Relaxed structures from a DFT study of Cl substituting for Al at the Σ3 (112)[1-10] symmetric tilt grain boundary in L12 Al3Sc

They can include metastable forms and reference structures, such as a clean host or a free molecule. Learned potentials proposed many of the starting structures, and made any amorphous part.

A periodic cell (Al179ClSc60), relaxed in r2SCAN with the first 40 atoms held:
240
Lattice="11.5587 7.0782 0 -11.5587 7.0782 0 0 0 25.6101" pbc="T T T"
Sc 0 2.244 0.125
Sc 0 9.322 0.125
Al -7.167 4.613 0.354
Al -4.392 4.613 0.354
Al 4.392 4.613 0.354
Al 7.167 4.613 0.354
Al -1.486 4.699 0.416
Al 1.485 4.699 0.416
Al -1.486 11.777 0.416
Al 1.485 11.777 0.416
Sc -2.957 2.21 0.86
Sc 2.957 2.21 0.86
Al -5.78 9.195 0.866
Al 5.779 9.195 0.866
Sc -2.957 9.288 0.86
Sc 2.957 9.288 0.86
Al -10.169 7.025 1.826
Al -1.39 7.025 1.826
Al 1.39 7.025 1.826
Al 10.169 7.025 1.826
Al -7.186 6.944 1.862
Al -4.374 6.944 1.862
Al 4.373 6.943 1.862
Al 7.185 6.943 1.862
Al -5.78 4.835 23.697
Sc -2.883 4.805 23.654
Sc 2.883 4.805 23.654
Al 5.779 4.835 23.697
Sc -2.883 11.883 23.654
Sc 2.883 11.883 23.654
Al 0 4.733 23.753
Al 0 11.811 23.753
Al -9.997 7.127 24.718
Al -1.562 7.127 24.718
Al 1.562 7.127 24.718
Al 9.997 7.127 24.718
Al -7.208 7.172 24.718
Al -4.351 7.172 24.718
Al 4.351 7.172 24.718
Al 7.208 7.172 24.718
Al -2.898 4.573 2.744
Al 2.902 4.574 2.742
Al 2.906 11.646 2.739
Al -2.898 11.651 2.739
Sc -5.776 4.559 2.774
Sc 0.001 4.618 2.777
Sc 5.779 4.562 2.776
Sc 0.007 11.692 2.771
Al -1.422 2.22 3.403
Al 1.424 2.223 3.403
Al -1.418 9.299 3.403
Al 1.429 9.299 3.408
Al -7.222 9.28 3.463
Al -4.332 9.281 3.467
Al 4.341 9.275 3.468
Al 7.227 9.277 3.472
Sc -8.67 6.965 4.343
Al -5.775 6.96 4.346
Al 0.005 6.987 4.346
Al 0.005 14.062 4.339
Sc -2.879 6.97 4.356
Sc 2.888 6.965 4.357
Al 5.781 6.959 4.352
Sc 8.678 6.964 4.357
Al -7.216 4.607 5.219
Al -4.326 4.612 5.223
Al -1.444 4.627 5.221
Al 1.445 4.626 5.217
Al 4.339 4.61 5.227
Al 7.229 4.604 5.218
Al -1.434 11.699 5.2
Al 1.459 11.694 5.205
Al -2.878 2.256 5.984
Sc 0.001 2.263 5.965
Al 2.882 2.256 5.972
Sc -5.784 9.311 5.986
Al -2.881 9.332 5.98
Sc 0.002 9.339 5.976
Al 2.889 9.329 5.985
Sc 5.788 9.303 5.999
Al -10.102 6.972 6.845
Al -7.226 6.952 6.841
Al 10.141 6.975 6.844
Al 4.337 6.947 6.867
Al 7.236 6.937 6.868
Al -4.319 6.968 6.855
Al -1.439 6.979 6.872
Al 1.439 6.974 6.868
Al -5.768 4.585 7.735
Al 0 4.631 7.745
Sc 2.885 4.61 7.746
Sc -2.863 11.688 7.705
Al 0.038 11.712 7.707
Sc 2.915 11.688 7.739
Sc -2.886 4.627 7.761
Al 5.792 4.568 7.773
Al -1.431 2.249 8.463
Al 1.438 2.255 8.46
Al -7.229 9.302 8.461
Al -4.344 9.316 8.462
Al 1.438 9.339 8.482
Al 4.335 9.296 8.465
Al 7.236 9.303 8.461
Al -1.442 9.351 8.493
Sc -5.782 6.933 9.309
Al 8.716 6.964 9.33
Sc 5.793 6.945 9.353
Al -8.642 6.956 9.362
Al -2.909 7.005 9.402
Sc -0.013 7.002 9.404
Al 2.895 6.967 9.365
Sc 0.054 14.091 9.368
Al -1.303 11.787 10.207
Al 1.467 4.7 10.35
Al 1.523 11.774 10.341
Al -7.188 4.659 10.438
Al -4.353 4.655 10.447
Al -1.507 4.716 10.381
Al 4.255 4.661 10.424
Sc -2.878 2.259 10.838
Sc 2.872 2.274 10.844
Al -0.003 2.359 10.943
Al -5.824 9.2 10.924
Sc 2.902 9.345 10.855
Al 5.782 9.359 10.875
Sc -2.919 9.515 10.878
Al 0.002 9.426 10.96
Cl 7.303 4.677 11.473
Al -4.339 6.938 11.911
Al 4.392 6.936 11.919
Al -9.998 7.032 11.91
Al -7.208 6.974 11.911
Al 1.583 7.026 11.915
Al 10.056 7.036 11.886
Al -1.581 7.066 11.913
Al 7.24 7.144 11.948
Sc -0.008 4.844 12.922
Sc -0.016 11.898 12.882
Al -1.488 2.375 13.216
Al 1.482 2.383 13.222
Al -4.397 9.341 13.244
Al -1.485 9.462 13.236
Al 1.485 9.457 13.229
Al 4.402 9.515 13.167
Al -7.166 9.605 13.155
Al 7.179 9.598 13.165
Sc -2.946 4.873 13.686
Sc 2.923 4.873 13.704
Al -5.772 4.951 13.695
Sc -2.997 11.907 13.717
Sc 2.965 11.947 13.656
Al 5.695 4.943 13.917
Al -10.18 7.127 14.624
Al -1.402 7.14 14.645
Al 1.374 7.136 14.644
Al 10.165 7.115 14.621
Al -7.189 7.226 14.664
Al -4.381 7.156 14.721
Al 4.334 7.219 14.693
Al 7.167 7.207 14.659
Al -2.903 2.504 15.552
Sc -0.007 2.464 15.584
Al 2.888 2.499 15.559
Sc -0.003 9.541 15.598
Sc -5.788 9.59 15.613
Al -2.901 9.563 15.589
Al 2.895 9.589 15.563
Sc 5.776 9.59 15.59
Al -1.428 4.856 16.235
Al 1.409 4.86 16.24
Al -1.424 11.932 16.225
Al 1.426 11.938 16.217
Al -7.225 4.876 16.281
Al -4.328 4.861 16.306
Al 4.293 4.868 16.339
Al 7.218 4.863 16.324
Al -0.008 0.096 17.154
Sc -8.679 7.189 17.167
Al -5.784 7.192 17.182
Sc -2.885 7.184 17.195
Al -0.008 7.176 17.172
Sc 2.866 7.196 17.188
Al 5.766 7.188 17.167
Sc 8.666 7.185 17.158
Al -1.451 2.455 18.031
Al 1.435 2.455 18.035
Al -1.446 9.534 18.046
Al 1.438 9.539 18.04
Al 4.326 9.547 18.041
Al 7.219 9.539 18.04
Al -7.238 9.545 18.052
Al -4.337 9.543 18.058
Sc -5.784 4.84 18.813
Al -2.886 4.821 18.809
Sc -0.007 4.822 18.794
Al 2.869 4.828 18.816
Sc 5.771 4.843 18.828
Al -2.885 11.905 18.808
Sc -0.002 11.902 18.787
Al 2.877 11.905 18.798
Al -10.124 7.191 19.678
Al -7.239 7.202 19.675
Al -4.332 7.203 19.681
Al -1.444 7.192 19.691
Al 1.431 7.194 19.689
Al 4.321 7.207 19.678
Al 7.227 7.205 19.672
Al 10.115 7.192 19.674
Sc -2.898 2.469 20.576
Al -0.006 2.46 20.558
Sc 2.887 2.47 20.579
Sc -2.898 9.549 20.583
Al -0.004 9.544 20.566
Al -5.785 9.567 20.574
Sc 2.888 9.551 20.577
Al 5.775 9.567 20.565
Al -1.435 4.834 21.291
Al 1.425 4.835 21.292
Al -7.232 4.861 21.282
Al -4.332 4.859 21.282
Al 4.325 4.861 21.287
Al 7.228 4.862 21.284
Al -1.434 11.915 21.288
Al 1.429 11.916 21.287
Sc -5.782 7.208 22.148
Sc 5.778 7.21 22.147
Sc -0.003 0.1 22.213
Al -8.659 7.204 22.195
Al -2.905 7.204 22.196
Sc -0.003 7.177 22.219
Al 2.901 7.206 22.196
Al 8.654 7.204 22.193
Al -1.496 2.384 23.182
Al 1.492 2.384 23.184
Al -1.497 9.464 23.185
Al 1.493 9.463 23.185
Al -7.203 9.495 23.295
Al -4.362 9.497 23.297
Al 4.357 9.495 23.298
Al 7.197 9.497 23.295

A periodic cell (Al179ClSc60), relaxed in r2SCAN with the first 40 atoms held:
240
Lattice="11.5587 7.0782 0 -11.5587 7.0782 0 0 0 25.6101" pbc="T T T"
Sc 0 2.244 0.125
Sc 0 9.322 0.125
Al -7.167 4.613 0.354
Al -4.392 4.613 0.354
Al 4.392 4.613 0.354
Al 7.167 4.613 0.354
Al -1.486 4.699 0.416
Al 1.485 4.699 0.416
Al -1.486 11.777 0.416
Al 1.485 11.777 0.416
Sc -2.957 2.21 0.86
Sc 2.957 2.21 0.86
Al -5.78 9.195 0.866
Al 5.779 9.195 0.866
Sc -2.957 9.288 0.86
Sc 2.957 9.288 0.86
Al -10.169 7.025 1.826
Al -1.39 7.025 1.826
Al 1.39 7.025 1.826
Al 10.169 7.025 1.826
Al -7.186 6.944 1.862
Al -4.374 6.944 1.862
Al 4.373 6.943 1.862
Al 7.185 6.943 1.862
Al -5.78 4.835 23.697
Sc -2.883 4.805 23.654
Sc 2.883 4.805 23.654
Al 5.779 4.835 23.697
Sc -2.883 11.883 23.654
Sc 2.883 11.883 23.654
Al 0 4.733 23.753
Al 0 11.811 23.753
Al -9.997 7.127 24.718
Al -1.562 7.127 24.718
Al 1.562 7.127 24.718
Al 9.997 7.127 24.718
Al -7.208 7.172 24.718
Al -4.351 7.172 24.718
Al 4.351 7.172 24.718
Al 7.208 7.172 24.718
Al -2.901 4.569 2.743
Al 2.901 4.569 2.737
Al 2.902 11.65 2.742
Al -2.9 11.654 2.742
Sc -5.779 4.562 2.776
Sc 0 4.613 2.774
Sc 5.781 4.561 2.774
Sc 0 11.695 2.778
Al -1.424 2.217 3.406
Al 1.42 2.216 3.406
Al -1.427 9.302 3.404
Al 1.42 9.301 3.404
Al -7.221 9.276 3.465
Al -4.335 9.28 3.468
Al 4.336 9.28 3.466
Al 7.223 9.278 3.47
Al -0.004 6.989 4.33
Sc 2.884 6.966 4.339
Al 5.78 6.961 4.346
Sc -8.673 6.963 4.355
Al -5.778 6.96 4.352
Sc -2.884 6.968 4.351
Sc 8.674 6.967 4.361
Al 0 14.058 4.351
Al -7.223 4.607 5.227
Al -4.332 4.612 5.222
Al -1.445 4.62 5.214
Al 1.442 4.617 5.205
Al 4.335 4.61 5.213
Al 7.228 4.612 5.223
Al -1.447 11.702 5.222
Al 1.445 11.698 5.221
Al 2.883 2.246 5.979
Al -2.879 2.253 5.984
Sc 0 2.253 5.976
Sc -5.779 9.314 5.988
Al -2.886 9.334 5.984
Sc -0.007 9.342 5.967
Al 2.881 9.324 5.987
Sc 5.783 9.312 5.992
Al 4.345 6.948 6.827
Al -4.331 6.955 6.85
Al 1.407 6.963 6.812
Al -7.227 6.947 6.851
Al 7.218 6.949 6.875
Al -10.115 6.958 6.868
Al -1.444 6.972 6.851
Al 10.121 6.963 6.872
Sc -2.887 4.611 7.746
Al -0.004 4.61 7.738
Sc 2.885 4.598 7.714
Al 5.777 4.614 7.722
Al 0.002 11.691 7.746
Al -5.774 4.584 7.751
Sc -2.896 11.69 7.769
Sc 2.897 11.683 7.763
Al -1.429 2.236 8.476
Al 1.433 2.24 8.477
Al -7.232 9.289 8.46
Al -4.346 9.311 8.471
Al -1.441 9.329 8.474
Al 1.42 9.341 8.477
Al 4.337 9.296 8.46
Al 7.244 9.288 8.463
Al 2.795 6.974 9.145
Sc -5.776 6.949 9.326
Al -8.646 6.95 9.382
Al -2.904 6.963 9.363
Sc -0.022 6.987 9.383
Sc 5.726 6.968 9.397
Al 8.653 6.959 9.38
Sc 0.018 14.043 9.4
Al 4.382 4.528 10.238
Al -1.485 4.685 10.343
Al -4.348 4.672 10.429
Al 1.504 4.706 10.363
Al 1.524 11.736 10.398
Al -1.505 11.778 10.387
Al -7.218 4.669 10.48
Al 7.166 4.672 10.532
Sc 2.945 9.229 10.844
Sc -2.897 9.349 10.848
Sc -2.867 2.272 10.854
Al 0.01 2.34 10.944
Sc 2.886 2.275 10.85
Al -5.779 9.293 10.907
Al 0 9.44 10.938
Al 5.83 9.479 10.857
Cl 4.128 6.808 11.673
Al -9.981 7.016 11.918
Al -7.206 6.985 11.917
Al -4.365 6.956 11.917
Al -1.59 7.009 11.91
Al 10.083 7.033 11.911
Al 1.288 7.069 11.927
Al 7.403 6.978 11.951
Sc -0.012 4.803 12.92
Sc 0.01 11.893 12.936
Al -1.474 2.358 13.23
Al 1.502 2.374 13.232
Al -1.473 9.429 13.212
Al 7.165 9.448 13.182
Al -4.392 9.53 13.168
Al 1.539 9.459 13.216
Al -7.16 9.569 13.167
Al 4.437 9.644 13.167
Sc 2.965 4.902 13.63
Sc -2.976 4.83 13.663
Al -5.793 4.966 13.696
Sc -2.942 11.924 13.677
Sc 2.95 11.969 13.692
Al 5.801 4.908 13.849
Al -10.166 7.136 14.642
Al -1.358 7.106 14.616
Al 10.173 7.119 14.642
Al 1.446 7.152 14.629
Al -7.181 7.219 14.675
Al -4.365 7.199 14.669
Al 7.183 7.181 14.69
Al 4.396 7.209 14.755
Al -2.898 2.492 15.564
Sc 0.006 2.459 15.592
Al 2.907 2.51 15.554
Sc 0.023 9.537 15.576
Sc -5.768 9.573 15.611
Al -2.882 9.569 15.553
Al 2.912 9.585 15.568
Sc 5.785 9.578 15.603
Al -1.423 4.847 16.212
Al 1.426 4.869 16.205
Al -1.414 11.927 16.226
Al 1.432 11.937 16.234
Al -7.223 4.873 16.296
Al -4.336 4.867 16.281
Al 4.32 4.862 16.32
Al 7.238 4.856 16.311
Al 0.004 0.096 17.166
Sc -8.67 7.193 17.175
Al -5.774 7.191 17.171
Sc -2.876 7.182 17.16
Al 0.005 7.175 17.159
Sc 2.883 7.194 17.203
Al 5.777 7.187 17.192
Sc 8.678 7.184 17.181
Al -1.442 2.454 18.036
Al 1.448 2.458 18.036
Al -7.223 9.547 18.047
Al -4.322 9.541 18.044
Al -1.438 9.534 18.026
Al 1.446 9.538 18.037
Al 7.228 9.542 18.049
Al 4.335 9.55 18.053
Sc -5.774 4.843 18.813
Al -2.878 4.822 18.797
Sc 0.003 4.822 18.779
Al 2.884 4.824 18.811
Sc 5.787 4.834 18.837
Al -2.875 11.901 18.81
Sc 0.003 11.902 18.79
Al 2.885 11.907 18.803
Al -10.116 7.193 19.683
Al -7.23 7.202 19.676
Al -4.319 7.201 19.671
Al -1.435 7.192 19.675
Al 1.44 7.19 19.686
Al 4.332 7.205 19.681
Al 7.237 7.203 19.68
Al 10.124 7.193 19.683
Sc -2.891 2.472 20.578
Al 0.002 2.463 20.559
Sc 2.895 2.47 20.578
Sc -2.89 9.549 20.574
Al 0.002 9.539 20.559
Sc 2.894 9.55 20.582
Al -5.775 9.565 20.57
Al 5.782 9.569 20.568
Al -1.431 4.837 21.285
Al 1.429 4.835 21.288
Al -7.227 4.861 21.283
Al -4.326 4.862 21.279
Al 4.331 4.859 21.288
Al 7.232 4.857 21.288
Al -1.429 11.914 21.29
Al 1.432 11.915 21.289
Sc -5.776 7.208 22.146
Sc 5.781 7.209 22.146
Sc 0.003 0.1 22.217
Al -8.654 7.204 22.195
Al -2.9 7.204 22.192
Sc 0.001 7.177 22.214
Al 2.904 7.205 22.199
Al 8.657 7.205 22.195
Al -1.495 2.384 23.184
Al 1.495 2.383 23.185
Al -1.493 9.462 23.182
Al 1.494 9.462 23.186
Al -7.199 9.495 23.294
Al -4.359 9.497 23.291
Al 4.36 9.495 23.297
Al 7.199 9.495 23.3

A periodic cell (Al179ClSc60), relaxed in r2SCAN with the first 40 atoms held:
240
Lattice="11.5587 7.0782 0 -11.5587 7.0782 0 0 0 25.6101" pbc="T T T"
Sc 0 2.244 0.125
Sc 0 9.322 0.125
Al -7.167 4.613 0.354
Al -4.392 4.613 0.354
Al 4.392 4.613 0.354
Al 7.167 4.613 0.354
Al -1.486 4.699 0.416
Al 1.485 4.699 0.416
Al -1.486 11.777 0.416
Al 1.485 11.777 0.416
Sc -2.957 2.21 0.86
Sc 2.957 2.21 0.86
Al -5.78 9.195 0.866
Al 5.779 9.195 0.866
Sc -2.957 9.288 0.86
Sc 2.957 9.288 0.86
Al -10.169 7.025 1.826
Al -1.39 7.025 1.826
Al 1.39 7.025 1.826
Al 10.169 7.025 1.826
Al -7.186 6.944 1.862
Al -4.374 6.944 1.862
Al 4.373 6.943 1.862
Al 7.185 6.943 1.862
Al -5.78 4.835 23.697
Sc -2.883 4.805 23.654
Sc 2.883 4.805 23.654
Al 5.779 4.835 23.697
Sc -2.883 11.883 23.654
Sc 2.883 11.883 23.654
Al 0 4.733 23.753
Al 0 11.811 23.753
Al -9.997 7.127 24.718
Al -1.562 7.127 24.718
Al 1.562 7.127 24.718
Al 9.997 7.127 24.718
Al -7.208 7.172 24.718
Al -4.351 7.172 24.718
Al 4.351 7.172 24.718
Al 7.208 7.172 24.718
Al -2.899 4.568 2.74
Al 2.904 4.569 2.738
Al -2.897 11.648 2.742
Al 2.903 11.649 2.742
Sc -5.778 4.561 2.775
Sc 0.002 4.614 2.773
Sc 5.782 4.56 2.774
Sc 0.003 11.693 2.776
Al -1.421 2.217 3.403
Al 1.425 2.218 3.404
Al -1.42 9.297 3.404
Al 1.426 9.298 3.406
Al -7.219 9.277 3.466
Al -4.332 9.279 3.469
Al 4.338 9.278 3.467
Al 7.224 9.277 3.467
Al -5.778 6.96 4.348
Sc -2.881 6.963 4.349
Al 0.004 6.981 4.342
Sc 2.889 6.962 4.349
Al 0.004 14.057 4.346
Sc -8.672 6.963 4.354
Al 5.785 6.959 4.351
Sc 8.679 6.963 4.353
Al -7.221 4.608 5.225
Al -4.331 4.608 5.218
Al -1.44 4.615 5.208
Al 1.449 4.614 5.207
Al 4.341 4.607 5.217
Al 7.234 4.607 5.223
Al -1.441 11.695 5.219
Al 1.449 11.695 5.218
Al -2.877 2.246 5.977
Sc 0.004 2.249 5.963
Al 2.887 2.246 5.98
Sc -5.776 9.313 5.991
Al -2.879 9.326 5.982
Sc 0.005 9.332 5.969
Al 2.888 9.329 5.981
Sc 5.786 9.312 5.994
Al -4.332 6.949 6.844
Al -1.433 6.961 6.844
Al 1.451 6.963 6.848
Al 4.34 6.951 6.847
Al -7.225 6.947 6.857
Al 7.241 6.949 6.853
Al -10.115 6.959 6.864
Al 10.125 6.96 6.864
Al -5.776 4.587 7.747
Sc -2.891 4.599 7.736
Al 0.009 4.606 7.714
Sc 2.91 4.602 7.726
Al 5.789 4.587 7.741
Al 0.007 11.689 7.743
Sc -2.885 11.68 7.763
Sc 2.898 11.681 7.758
Al -1.426 2.233 8.466
Al 1.445 2.235 8.467
Al -7.221 9.292 8.467
Al -4.332 9.297 8.462
Al -1.423 9.315 8.472
Al 1.44 9.318 8.474
Al 4.337 9.294 8.466
Al 7.236 9.292 8.467
Sc -5.774 6.944 9.338
Sc 5.79 6.944 9.323
Al -2.912 6.962 9.3
Al -8.649 6.946 9.382
Al 8.663 6.95 9.381
Sc 0.021 6.963 9.369
Al 2.922 6.951 9.355
Sc 0.005 14.044 9.401
Al -1.489 4.678 10.292
Al 1.516 4.662 10.258
Al 4.369 4.65 10.44
Al -1.492 11.759 10.384
Al 1.499 11.762 10.37
Al -7.194 4.652 10.472
Al -4.35 4.659 10.457
Al 7.202 4.659 10.479
Sc -2.872 2.277 10.846
Sc 2.891 2.267 10.849
Sc -2.891 9.342 10.841
Sc 2.892 9.341 10.848
Al 0.012 2.32 10.93
Al -5.776 9.317 10.899
Al 5.785 9.317 10.889
Al 0.004 9.4 10.949
Al -1.573 7.061 11.698
Al -9.989 7.017 11.915
Al -7.199 6.969 11.925
Al -4.331 6.963 11.924
Al 1.626 7.002 11.884
Al 4.374 6.962 11.91
Al 7.216 6.98 11.908
Al 10.003 7.031 11.912
Sc 0.062 4.736 12.724
Sc 0 11.913 12.934
Al 1.503 2.345 13.224
Al -1.476 2.39 13.216
Al 1.45 9.41 13.225
Al -7.165 9.525 13.165
Al -4.383 9.523 13.172
Al -1.518 9.477 13.228
Al 4.394 9.521 13.167
Al 7.165 9.518 13.153
Sc -2.987 4.819 13.686
Sc 2.953 4.846 13.679
Al -5.808 4.952 13.667
Al 5.774 4.964 13.666
Sc 2.934 11.913 13.672
Sc -2.969 11.963 13.655
Cl -1.179 6.523 13.956
Al -10.179 7.119 14.639
Al 1.521 7.147 14.64
Al 10.165 7.141 14.632
Al -7.206 7.205 14.678
Al -4.459 7.212 14.687
Al 4.387 7.21 14.677
Al 7.181 7.21 14.67
Al -2.897 2.495 15.549
Al -2.889 9.583 15.55
Sc -0.004 2.48 15.589
Al 2.895 2.505 15.564
Sc -5.795 9.605 15.59
Sc 0.016 9.565 15.603
Al 2.916 9.596 15.562
Sc 5.799 9.613 15.587
Al 1.413 4.857 16.236
Al -1.423 11.944 16.21
Al 1.427 11.945 16.233
Al -7.228 4.885 16.284
Al -4.323 4.907 16.278
Al 4.333 4.877 16.289
Al 7.228 4.875 16.279
Al -1.487 4.777 16.409
Al -0.005 0.106 17.163
Sc -8.685 7.194 17.178
Al -5.791 7.206 17.176
Sc -2.887 7.202 17.185
Al -0.003 7.183 17.191
Sc 2.88 7.195 17.172
Al 5.779 7.201 17.166
Sc 8.668 7.193 17.171
Al 1.443 2.46 18.038
Al -7.229 9.548 18.041
Al -4.334 9.547 18.035
Al -1.448 9.539 18.025
Al 1.45 9.546 18.042
Al 4.337 9.553 18.037
Al 7.233 9.554 18.044
Al -1.448 2.456 18.054
Sc -5.779 4.847 18.809
Al -2.888 4.828 18.838
Sc 0.009 4.818 18.833
Al 2.886 4.826 18.799
Sc 5.781 4.843 18.808
Al -2.882 11.905 18.797
Sc -0.004 11.905 18.784
Al 2.879 11.911 18.801
Al -10.124 7.193 19.684
Al -7.236 7.206 19.674
Al -4.333 7.21 19.678
Al -1.442 7.199 19.689
Al 1.434 7.203 19.679
Al 4.325 7.206 19.672
Al 7.231 7.206 19.671
Al 10.113 7.189 19.686
Sc -2.903 2.466 20.591
Al -0.004 2.462 20.569
Sc 2.89 2.474 20.577
Al -0.001 9.549 20.56
Al -5.781 9.568 20.562
Sc -2.896 9.551 20.572
Sc 2.893 9.553 20.579
Al 5.774 9.568 20.564
Al -1.435 4.836 21.296
Al 1.433 4.84 21.295
Al -7.231 4.864 21.282
Al -4.337 4.86 21.287
Al 4.332 4.862 21.282
Al 7.229 4.861 21.278
Al -1.433 11.914 21.288
Al 1.428 11.92 21.286
Sc -5.782 7.211 22.148
Sc 5.779 7.208 22.146
Sc -0.002 0.1 22.218
Al -8.658 7.206 22.195
Al -2.907 7.208 22.198
Sc -0.001 7.18 22.214
Al 2.903 7.207 22.199
Al 8.653 7.202 22.196
Al -1.498 2.382 23.19
Al 1.495 2.383 23.188
Al -1.494 9.464 23.182
Al 1.491 9.464 23.181
Al -7.2 9.497 23.293
Al -4.36 9.497 23.293
Al 4.356 9.496 23.294
Al 7.195 9.495 23.3
